Relaxed structures: Cmmm BiTi8O7(010) on Fm-3m Cu(111)

3 cells of BiTi8O7(010) on 12 of Cu(111), with [100] along [01-1]; the film is strained by −2.9% and −3.2% in the plane and +2.4% along its normal. The learned potential PET-MAD placed the film on the substrate, for up to three pairs of terminations. DFT then relaxed up to 6 Å on each side of the interface, with the rest of the substrate held and the rest of the film rigid, and the same atoms of each slab alone.

The interface (6 Bi, 72 Cu, 42 O and 48 Ti atoms), relaxed in r2SCAN+rVV10:
168
Lattice="-3.7859 -6.5574 0 7.5718 -4.3716 0 0 0 40.96" pbc="T T F"
Cu 1.262 -8.019 6.656
Cu 3.787 -8.019 6.656
Cu -2.523 -5.834 6.656
Cu 0.001 -5.834 6.656
Cu 2.524 -5.834 6.656
Cu 5.048 -5.834 6.656
Cu -1.261 -3.648 6.656
Cu 1.262 -3.648 6.656
Cu 3.786 -3.648 6.656
Cu 6.31 -3.648 6.656
Cu 0.001 -1.462 6.656
Cu 2.525 -1.462 6.656
Cu 3.786 -9.477 8.684
Cu 0 -7.291 8.684
Cu 2.524 -7.291 8.684
Cu 5.048 -7.291 8.684
Cu -1.262 -5.106 8.684
Cu 1.262 -5.106 8.684
Cu 3.786 -5.106 8.684
Cu 6.31 -5.106 8.684
Cu 0 -2.92 8.684
Cu 2.524 -2.92 8.684
Cu 5.048 -2.92 8.684
Cu 1.262 -0.734 8.684
Cu 0.005 -8.741 10.716
Cu 2.529 -8.741 10.716
Cu -3.781 -6.555 10.716
Cu -1.257 -6.555 10.716
Cu 1.267 -6.555 10.716
Cu 3.791 -6.555 10.716
Cu -2.519 -4.369 10.716
Cu 0.005 -4.369 10.716
Cu 2.529 -4.369 10.716
Cu 5.053 -4.369 10.716
Cu -1.257 -2.184 10.716
Cu 1.267 -2.184 10.716
Cu -0.003 -5.837 12.745
Cu 2.537 -5.831 12.747
Cu 1.272 -3.627 12.745
Cu 2.534 -10.2 12.764
Cu -1.263 -8.008 12.75
Cu 1.272 -8.018 12.756
Cu 3.803 -8.023 12.762
Cu -2.521 -5.83 12.78
Cu 5.069 -5.831 12.762
Cu -1.244 -3.647 12.78
Cu 3.799 -3.641 12.756
Cu 0.008 -1.45 12.78
Cu 1.245 -5.084 14.733
Cu 1.27 -9.47 14.824
Cu 3.777 -9.464 14.83
Cu -0.007 -7.286 14.778
Cu 2.539 -7.283 14.776
Cu 5.059 -7.286 14.815
Cu -1.266 -5.101 14.825
Cu 3.796 -5.106 14.776
Cu 6.305 -5.087 14.831
Cu 0.004 -2.901 14.825
Cu 2.526 -2.898 14.777
Cu -2.517 -7.284 14.851
Cu 1.266 -6.513 16.736
Cu 2.494 -4.387 16.735
Cu -0.016 -8.726 16.817
Cu 3.767 -10.911 16.856
Cu 2.512 -8.666 16.892
Cu 5.038 -8.747 16.9
Cu 3.792 -6.556 16.881
Cu -1.22 -6.52 16.9
Cu 6.314 -6.536 16.9
Cu -0.013 -4.358 16.88
Cu 4.98 -4.392 16.892
Cu 1.255 -2.232 16.9
Ti 3.789 -8.086 19.335
Ti 1.258 -6.624 19.298
Ti 5.112 -5.797 19.335
Ti -1.275 -5.157 19.34
Ti 2.578 -4.338 19.296
Ti 0.041 -2.875 19.339
Bi 5.083 -2.936 19.284
Bi 2.535 -1.465 19.305
O 3.182 -6.209 19.479
O 0.654 -4.75 19.486
Bi 0.025 -0.015 19.533
O -1.87 -3.293 19.566
O 3.763 -8.093 21.402
O 1.247 -6.644 21.388
O 5.103 -5.771 21.402
O -1.267 -5.188 21.405
O 2.591 -4.316 21.388
O 0.072 -2.867 21.405
Ti 1.99 -8.262 22.288
Ti -0.527 -6.81 22.288
Ti -3.059 -5.358 22.288
Ti 4.364 -4.15 22.288
Ti 1.847 -2.696 22.287
Ti -0.677 -1.23 22.286
O 6.32 -3.65 22.4
O 3.812 -2.202 22.385
O 1.301 -0.752 22.401
Ti 4.445 -6.938 22.835
Ti 1.918 -5.48 22.826
Ti -0.608 -4.021 22.836
Ti 6.334 -3.66 24.402
Ti 3.81 -2.203 24.402
Ti 1.286 -0.746 24.402
O 4.443 -6.937 24.825
O 1.919 -5.48 24.825
O -0.605 -4.023 24.825
Ti 2.469 -7.447 24.961
Ti -0.055 -5.99 24.961
Ti 3.893 -4.968 24.965
Ti -2.579 -4.533 24.961
Ti 1.369 -3.511 24.965
Ti -1.155 -2.053 24.965
O 3.213 -9.059 25.888
O 0.689 -7.602 25.888
O -1.835 -6.145 25.888
O 5.671 -4.815 25.894
O 3.147 -3.358 25.894
O 0.623 -1.901 25.894
O 1.29 -9.485 27.904
Ti 3.233 -9.063 27.903
O -1.234 -8.028 27.904
Ti 0.709 -7.606 27.903
O -3.758 -6.57 27.904
Bi 3.18 -6.203 27.906
Ti -1.815 -6.149 27.903
Ti 5.659 -4.801 27.91
Bi 0.656 -4.746 27.906
Bi -1.867 -3.289 27.906
Ti 3.135 -3.344 27.91
Ti 0.611 -1.887 27.91
O 3.228 -9.051 29.91
O 0.704 -7.594 29.91
O -1.82 -6.137 29.91
O 5.664 -4.822 29.912
O 3.14 -3.365 29.912
O 0.616 -1.908 29.912
Ti 2.478 -7.432 30.857
Ti -0.046 -5.975 30.857
Ti 3.889 -4.981 30.863
Ti -2.57 -4.518 30.857
Ti 1.365 -3.524 30.863
Ti -1.159 -2.067 30.863
O 4.445 -6.935 31.002
O 1.921 -5.477 31.002
O -0.603 -4.02 31.002
Ti 2.553 -10.213 31.357
Ti 0.029 -8.756 31.357
Ti -2.494 -7.299 31.357
Ti 4.445 -6.931 33.028
Ti 1.921 -5.474 33.028
Ti -0.603 -4.017 33.028
O 2.554 -10.213 33.354
O 0.03 -8.755 33.354
O -2.494 -7.298 33.354
Ti 2.015 -8.23 33.473
Ti -0.509 -6.773 33.473
Ti -3.033 -5.316 33.473
Ti 4.354 -4.179 33.474
Ti 1.83 -2.722 33.474
Ti -0.694 -1.265 33.474
O 3.738 -8.163 34.326
O 1.214 -6.706 34.326
O 5.156 -5.707 34.328
O -1.31 -5.249 34.326
O 2.632 -4.25 34.328
O 0.108 -2.792 34.328

The strained slab of Cmmm BiTi8O7(010) alone (6 Bi, 42 O and 48 Ti atoms), relaxed in r2SCAN+rVV10:
96
Lattice="-3.7859 -6.5574 0 7.5718 -4.3716 0 0 0 30.24" pbc="T T F"
Bi 0.027 -0.021 6.755
O 3.209 -6.225 8.026
O 0.635 -4.739 8.025
O -1.864 -3.296 7.96
Bi 5.149 -2.973 7.974
Bi 2.482 -1.433 7.974
Ti 3.799 -8.215 8.284
Ti 1.253 -6.641 8.276
Ti 5.225 -5.741 8.281
Ti -1.383 -5.223 8.284
Ti 2.592 -4.321 8.275
Ti 0.046 -2.752 8.281
O 3.791 -8.055 10.197
O 1.276 -6.602 10.199
O 5.087 -5.809 10.195
O -1.24 -5.151 10.197
O 2.57 -4.358 10.198
O 0.055 -2.905 10.195
Ti 1.995 -8.279 11.077
Ti -0.536 -6.818 11.077
Ti -3.042 -5.338 11.076
Ti 4.382 -4.143 11.076
Ti 1.851 -2.681 11.076
Ti -0.683 -1.251 11.075
O 2.582 -10.232 11.165
O 0.03 -8.759 11.152
O -2.521 -7.286 11.165
Ti 4.449 -6.937 11.663
Ti 1.924 -5.48 11.664
Ti -0.601 -4.022 11.663
Ti 6.339 -3.661 13.208
Ti 3.815 -2.204 13.208
Ti 1.291 -0.746 13.208
O 4.448 -6.938 13.631
O 1.924 -5.481 13.631
O -0.6 -4.024 13.631
Ti 2.474 -7.448 13.767
Ti -0.05 -5.991 13.767
Ti 3.897 -4.968 13.771
Ti -2.574 -4.534 13.767
Ti 1.373 -3.511 13.771
Ti -1.151 -2.054 13.771
O 3.218 -9.06 14.694
O 0.694 -7.603 14.694
O -1.83 -6.146 14.694
O 5.675 -4.816 14.7
O 3.151 -3.359 14.7
O 0.627 -1.902 14.7
O 1.294 -9.485 16.71
Ti 3.238 -9.063 16.709
O -1.229 -8.028 16.71
Ti 0.714 -7.606 16.709
O -3.753 -6.571 16.71
Bi 3.185 -6.203 16.712
Ti -1.81 -6.149 16.709
Ti 5.664 -4.802 16.716
Bi 0.661 -4.746 16.712
Bi -1.863 -3.289 16.712
Ti 3.14 -3.345 16.716
Ti 0.616 -1.887 16.716
O 3.233 -9.052 18.716
O 0.709 -7.594 18.716
O -1.815 -6.137 18.716
O 5.669 -4.823 18.718
O 3.145 -3.366 18.718
O 0.621 -1.909 18.718
Ti 2.483 -7.433 19.663
Ti -0.041 -5.975 19.663
Ti 3.893 -4.982 19.669
Ti -2.565 -4.518 19.663
Ti 1.37 -3.524 19.669
Ti -1.154 -2.067 19.669
O 4.45 -6.935 19.808
O 1.926 -5.478 19.808
O -0.598 -4.021 19.808
Ti 2.558 -10.214 20.163
Ti 0.034 -8.757 20.163
Ti -2.49 -7.3 20.163
Ti 4.45 -6.932 21.834
Ti 1.926 -5.475 21.834
Ti -0.598 -4.018 21.834
O 2.558 -10.213 22.16
O 0.034 -8.756 22.16
O -2.49 -7.299 22.16
Ti 2.02 -8.23 22.279
Ti -0.504 -6.773 22.279
Ti -3.028 -5.316 22.279
Ti 4.359 -4.18 22.28
Ti 1.835 -2.723 22.28
Ti -0.689 -1.266 22.28
O 3.743 -8.164 23.133
O 1.219 -6.706 23.133
O 5.161 -5.707 23.134
O -1.305 -5.249 23.133
O 2.637 -4.25 23.134
O 0.113 -2.793 23.134

The interface (6 Bi, 72 Cu, 42 O and 48 Ti atoms), relaxed in r2SCAN+rVV10:
168
Lattice="-3.7859 -6.5574 0 7.5718 -4.3716 0 0 0 40.96" pbc="T T F"
Cu 1.262 -8.019 6.578
Cu 3.787 -8.019 6.578
Cu -2.523 -5.834 6.578
Cu 0.001 -5.834 6.578
Cu 2.524 -5.834 6.578
Cu 5.048 -5.834 6.578
Cu -1.261 -3.648 6.578
Cu 1.262 -3.648 6.578
Cu 3.786 -3.648 6.578
Cu 6.31 -3.648 6.578
Cu 0.001 -1.462 6.578
Cu 2.525 -1.462 6.578
Cu 3.786 -9.477 8.605
Cu 0 -7.291 8.605
Cu 2.524 -7.291 8.605
Cu 5.048 -7.291 8.605
Cu -1.262 -5.106 8.605
Cu 1.262 -5.106 8.605
Cu 3.786 -5.106 8.605
Cu 6.31 -5.106 8.605
Cu 0 -2.92 8.605
Cu 2.524 -2.92 8.605
Cu 5.048 -2.92 8.605
Cu 1.262 -0.734 8.605
Cu 0.005 -8.741 10.638
Cu 2.529 -8.741 10.638
Cu -3.781 -6.555 10.638
Cu -1.257 -6.555 10.638
Cu 1.267 -6.555 10.638
Cu 3.791 -6.555 10.638
Cu -2.519 -4.369 10.638
Cu 0.005 -4.369 10.638
Cu 2.529 -4.369 10.638
Cu 5.053 -4.369 10.638
Cu -1.257 -2.184 10.638
Cu 1.267 -2.184 10.638
Cu 1.298 -8.023 12.674
Cu 3.817 -8.033 12.692
Cu -2.501 -5.835 12.678
Cu 0.022 -5.835 12.658
Cu 2.562 -5.829 12.675
Cu 5.075 -5.833 12.699
Cu 3.81 -3.655 12.676
Cu 6.331 -3.666 12.695
Cu -1.241 -3.637 12.681
Cu 1.279 -3.644 12.666
Cu 0.013 -1.463 12.689
Cu 2.538 -1.469 12.661
Cu 1.273 -9.46 14.72
Cu 3.781 -9.495 14.742
Cu -2.527 -7.273 14.722
Cu -0.007 -7.277 14.669
Cu 2.549 -7.272 14.713
Cu -1.264 -5.076 14.698
Cu 1.264 -5.108 14.682
Cu -0.002 -2.904 14.74
Cu 2.529 -2.913 14.694
Cu 5.04 -7.279 14.761
Cu 3.808 -5.09 14.758
Cu 6.307 -5.108 14.806
Cu -0.022 -8.688 16.692
Cu 1.241 -6.606 16.702
Cu -1.248 -6.494 16.712
Cu 0.007 -4.408 16.709
Cu 2.476 -4.364 16.68
Cu 1.291 -2.167 16.695
Cu 5.012 -8.775 16.763
Cu 2.556 -8.699 16.756
Cu 3.756 -6.514 16.82
Cu 5.033 -4.286 16.792
Cu -1.272 -2.246 16.8
Cu 0.014 -0.018 16.831
O 3.746 -5.899 18.814
O 1.22 -4.414 18.795
O 5.058 -3.631 18.814
O -1.304 -2.919 18.816
O 2.525 -2.136 18.797
O 0.009 -0.653 18.816
Ti 3.06 -9.957 19.619
Ti 0.539 -8.512 19.586
Ti 4.478 -7.523 19.619
Ti -1.98 -7.044 19.592
Ti 1.947 -6.063 19.588
Ti -0.574 -4.597 19.589
O 2.502 -8.013 19.724
O -0.017 -6.555 19.719
O -2.536 -5.095 19.726
Ti 4.396 -4.744 20.229
Ti 1.875 -3.276 20.209
Ti -0.643 -1.806 20.231
Ti 2.505 -8.007 21.728
Ti -0.016 -6.554 21.719
Ti -2.538 -5.099 21.729
O 4.399 -4.732 22.229
O 1.877 -3.275 22.215
O -0.645 -1.817 22.23
Ti 4.959 -6.683 22.327
Ti 2.432 -5.225 22.319
Ti 6.366 -4.238 22.328
Ti -0.089 -3.767 22.316
Ti 3.843 -2.783 22.316
Ti 1.322 -1.325 22.32
O 1.851 -9.139 23.206
O -0.667 -7.686 23.202
O 3.16 -6.881 23.205
O -3.193 -6.228 23.208
O 0.635 -5.423 23.201
O -1.884 -3.969 23.205
Ti 1.831 -9.156 25.238
O 3.771 -8.739 25.232
Ti -0.693 -7.699 25.238
O 1.248 -7.282 25.232
Ti 3.191 -6.86 25.231
Ti -3.216 -6.242 25.238
O -1.276 -5.825 25.232
Bi 5.662 -5.457 25.234
Ti 0.667 -5.403 25.231
Bi 3.138 -4 25.234
Ti -1.857 -3.946 25.231
Bi 0.614 -2.543 25.234
O 3.171 -6.859 27.249
O 0.647 -5.402 27.249
O -1.877 -3.945 27.249
O 1.842 -9.17 27.252
O -0.682 -7.713 27.252
O -3.206 -6.256 27.252
Ti 4.95 -6.7 28.17
Ti 2.426 -5.243 28.17
Ti 6.372 -4.227 28.18
Ti -0.098 -3.786 28.17
Ti 3.848 -2.77 28.18
Ti 1.324 -1.313 28.18
O 4.4 -4.736 28.314
O 1.876 -3.278 28.314
O -0.648 -1.821 28.314
Ti 2.51 -8.012 28.738
Ti -0.014 -6.555 28.738
Ti -2.538 -5.098 28.738
Ti 4.396 -4.738 30.31
Ti 1.872 -3.281 30.31
Ti -0.652 -1.824 30.31
O 2.506 -8.015 30.726
O -0.018 -6.558 30.726
O -2.542 -5.101 30.726
Ti 3.062 -9.967 30.846
Ti 0.538 -8.51 30.846
Ti 4.475 -7.521 30.849
Ti -1.986 -7.053 30.846
Ti 1.951 -6.064 30.849
Ti -0.573 -4.607 30.849
O 3.73 -5.9 31.799
O 1.206 -4.442 31.799
O 5.069 -3.574 31.796
O -1.318 -2.985 31.799
O 2.545 -2.117 31.796
O 0.021 -0.66 31.796
Ti 3.716 -5.929 33.684
Ti 1.192 -4.472 33.684
Ti 5.082 -3.56 33.681
Ti -1.332 -3.015 33.684
Ti 2.558 -2.103 33.681
Ti 0.034 -0.646 33.681
O 5.659 -5.473 33.998
O 3.135 -4.016 33.998
O 0.611 -2.558 33.998
Bi 3.771 -8.75 34.454
Bi 1.247 -7.293 34.454
Bi -1.276 -5.836 34.454

The strained slab of Cmmm BiTi8O7(010) alone (6 Bi, 42 O and 48 Ti atoms), relaxed in r2SCAN+rVV10:
96
Lattice="-3.7859 -6.5574 0 7.5718 -4.3716 0 0 0 28.8" pbc="T T F"
O 3.726 -5.917 6.625
O 1.202 -4.46 6.625
O 5.095 -3.545 6.625
O -1.322 -3.003 6.625
O 2.571 -2.088 6.625
O 0.047 -0.631 6.625
Ti 3.058 -9.989 7.435
Ti 0.534 -8.531 7.435
O 2.517 -8.01 7.442
Ti 4.501 -7.488 7.435
Ti -1.99 -7.074 7.435
O -0.006 -6.553 7.442
Ti 1.977 -6.031 7.435
O -2.53 -5.096 7.442
Ti -0.547 -4.574 7.435
Ti 4.41 -4.731 7.952
Ti 1.886 -3.274 7.952
Ti -0.638 -1.816 7.952
Ti 2.516 -8.011 9.494
Ti -0.008 -6.554 9.494
Ti -2.532 -5.097 9.494
O 4.41 -4.731 9.959
O 1.886 -3.274 9.959
O -0.638 -1.817 9.959
Ti 4.967 -6.681 10.088
Ti 2.443 -5.224 10.088
Ti 6.376 -4.238 10.089
Ti -0.081 -3.766 10.088
Ti 3.852 -2.781 10.089
Ti 1.329 -1.324 10.089
O 1.861 -9.144 10.983
O -0.663 -7.687 10.983
O 3.171 -6.878 10.98
O -3.187 -6.229 10.983
O 0.647 -5.42 10.98
O -1.877 -3.963 10.98
Ti 1.836 -9.154 13.005
O 3.777 -8.737 13
Ti -0.687 -7.696 13.005
O 1.253 -7.28 13
Ti 3.196 -6.858 12.998
Ti -3.211 -6.239 13.005
O -1.271 -5.822 13
Bi 5.667 -5.455 13.001
Ti 0.672 -5.401 12.998
Bi 3.143 -3.998 13.001
Ti -1.852 -3.944 12.998
Bi 0.62 -2.541 13.001
O 1.847 -9.168 15.019
O -0.677 -7.71 15.019
O 3.176 -6.857 15.017
O -3.201 -6.253 15.019
O 0.652 -5.4 15.017
O -1.872 -3.942 15.017
Ti 4.955 -6.698 15.938
Ti 2.431 -5.241 15.938
Ti 6.377 -4.225 15.948
Ti -0.092 -3.783 15.938
Ti 3.853 -2.768 15.948
Ti 1.329 -1.31 15.948
O 4.405 -4.733 16.082
O 1.881 -3.276 16.082
O -0.643 -1.819 16.082
Ti 2.515 -8.01 16.506
Ti -0.009 -6.553 16.506
Ti -2.533 -5.096 16.506
Ti 4.402 -4.736 18.078
Ti 1.878 -3.279 18.078
Ti -0.646 -1.821 18.078
O 2.511 -8.013 18.494
O -0.013 -6.556 18.494
O -2.537 -5.099 18.494
Ti 3.067 -9.965 18.613
Ti 0.543 -8.508 18.613
Ti 4.48 -7.519 18.617
Ti -1.98 -7.05 18.613
Ti 1.956 -6.062 18.617
Ti -0.568 -4.604 18.617
O 3.735 -5.897 19.567
O 1.211 -4.44 19.567
O 5.074 -3.572 19.563
O -1.313 -2.983 19.567
O 2.55 -2.115 19.563
O 0.027 -0.658 19.563
Ti 5.088 -3.558 21.448
Ti 2.564 -2.1 21.448
Ti 0.04 -0.643 21.448
Ti 3.721 -5.927 21.451
Ti 1.197 -4.469 21.451
Ti -1.327 -3.012 21.451
O 5.665 -5.47 21.766
O 3.141 -4.013 21.766
O 0.617 -2.556 21.766
Bi 3.777 -8.748 22.221
Bi 1.253 -7.29 22.221
Bi -1.271 -5.833 22.221
